Relaxed structures: Ge0.90625Sn0.09375/Si0.09375Ge0.78125Sn0.125 on Ge(001)

Each layer is strained to the substrate's lattice, and an alloy is one quasirandom cell.

Bulk Si0.09375Ge0.78125Sn0.125, strained in its (001) plane (25 Ge, 3 Si and 4 Sn atoms), relaxed in r2SCAN+rVV10:
32
Lattice="7.9903 0 0 0 7.9903 0 0 0 11.6245" pbc="T T T"
Ge 0.029 4.017 0.734
Ge 7.976 7.973 0.734
Ge 3.961 4.082 0.839
Ge 4.006 7.91 0.836
Si 1.962 4.047 2.206
Ge 6.024 4.021 2.187
Ge 1.98 7.938 2.184
Ge 6.01 7.96 2.165
Ge 1.909 2.009 3.53
Ge 6.083 1.963 3.536
Si 1.995 5.983 3.606
Ge 5.996 6.022 3.615
Si 7.985 1.889 4.957
Ge 3.979 6.011 5.045
Ge 0.025 6.087 4.954
Sn 4.004 1.991 5.07
Sn 7.922 3.977 6.393
Ge 0.008 0.001 6.467
Ge 4.083 4.097 6.545
Ge 3.982 7.903 6.609
Ge 1.957 7.95 7.99
Ge 6.027 7.96 7.972
Sn 2.042 4.02 8.072
Ge 5.966 4.036 8.051
Ge 6.059 1.99 9.388
Ge 1.914 1.881 9.467
Ge 6.002 6.011 9.493
Ge 1.991 6.093 9.573
Ge 7.973 1.985 10.927
Ge 7.977 6.007 10.936
Sn 4 1.978 10.95
Ge 4.009 6.023 10.961

A superlattice of the two layers (82 Ge, 6 Si and 8 Sn atoms), relaxed in r2SCAN:
96
Lattice="7.9903 0 0 0 7.9903 0 0 0 34.8536" pbc="T T T"
Ge 7.989 0.034 0.657
Ge 0.005 3.958 0.705
Ge 3.997 7.894 0.744
Ge 3.989 4.087 0.792
Ge 1.98 7.985 2.107
Ge 6.01 7.967 2.149
Ge 1.98 3.998 2.173
Ge 6.01 4.015 2.175
Ge 2.013 1.965 3.554
Ge 5.978 1.99 3.579
Ge 1.962 6.022 3.551
Ge 6.024 5.997 3.629
Ge 0.019 1.971 4.973
Ge 3.977 1.974 5.028
Ge 0.042 6.013 5.041
Ge 3.949 6.013 4.983
Ge 0.101 3.969 6.377
Ge 3.883 4.012 6.398
Ge 0.021 0.02 6.468
Ge 3.974 7.969 6.486
Ge 1.976 3.968 7.939
Sn 6.001 4.054 7.865
Ge 6.008 7.946 7.87
Ge 1.982 0.02 7.953
Ge 1.918 5.99 9.342
Ge 6.09 6.09 9.416
Sn 5.978 1.917 9.535
Ge 1.995 1.993 9.451
Ge 0.027 6.019 10.901
Sn 3.986 6.013 10.91
Ge 0.102 1.98 11.003
Ge 3.878 1.976 11.022
Ge 0.02 4.018 12.364
Ge 0.044 7.974 12.419
Ge 3.955 0.063 12.507
Ge 3.979 3.93 12.454
Ge 6.015 3.973 13.823
Ge 6.012 0.023 13.854
Ge 1.979 4.005 13.852
Ge 1.98 7.984 13.922
Ge 1.967 2.022 15.297
Ge 6.027 2.015 15.31
Ge 2.005 5.971 15.301
Ge 5.988 5.977 15.252
Ge 3.985 2.026 16.698
Ge 4.003 5.965 16.717
Ge 7.986 5.976 16.684
Ge 0.015 2.016 16.768
Ge 3.987 0.008 18.086
Ge 0.017 7.955 18.116
Ge 0.029 4.034 18.177
Ge 3.972 3.987 18.195
Ge 2.017 7.948 19.549
Ge 5.984 7.974 19.486
Si 1.986 4.034 19.601
Ge 6.01 4.002 19.589
Ge 6.084 1.942 20.926
Ge 1.911 2.002 20.929
Si 2.03 5.988 20.98
Ge 5.963 6.037 20.974
Ge 0.022 6.094 22.305
Si 7.985 1.881 22.357
Sn 4.008 1.987 22.473
Ge 3.981 6.016 22.458
Sn 7.924 3.989 23.783
Ge 0.009 7.98 23.864
Ge 4.085 4.094 23.957
Ge 3.982 7.906 24.024
Ge 1.955 7.947 25.404
Ge 6.029 7.958 25.386
Sn 2.041 4.021 25.494
Ge 5.971 4.039 25.467
Ge 6.056 1.987 26.814
Ge 1.915 1.874 26.898
Ge 5.998 6.017 26.922
Ge 1.994 6.101 27.006
Sn 4.002 1.96 28.402
Ge 7.969 1.98 28.36
Ge 4.01 6.04 28.416
Ge 7.974 6.015 28.368
Ge 0.029 4.019 29.782
Ge 7.964 7.972 29.812
Ge 3.956 4.083 29.898
Ge 4.015 7.91 29.971
Ge 6.028 4.026 31.234
Si 1.953 4.05 31.262
Ge 1.946 7.937 31.292
Ge 6.04 7.959 31.318
Ge 1.88 2.036 32.613
Ge 6.11 2.02 32.642
Si 1.961 5.957 32.698
Ge 6.021 5.967 32.738
Si 0.003 2.016 34.109
Sn 3.993 2.013 34.116
Ge 0.032 5.971 34.145
Ge 3.958 5.972 34.099
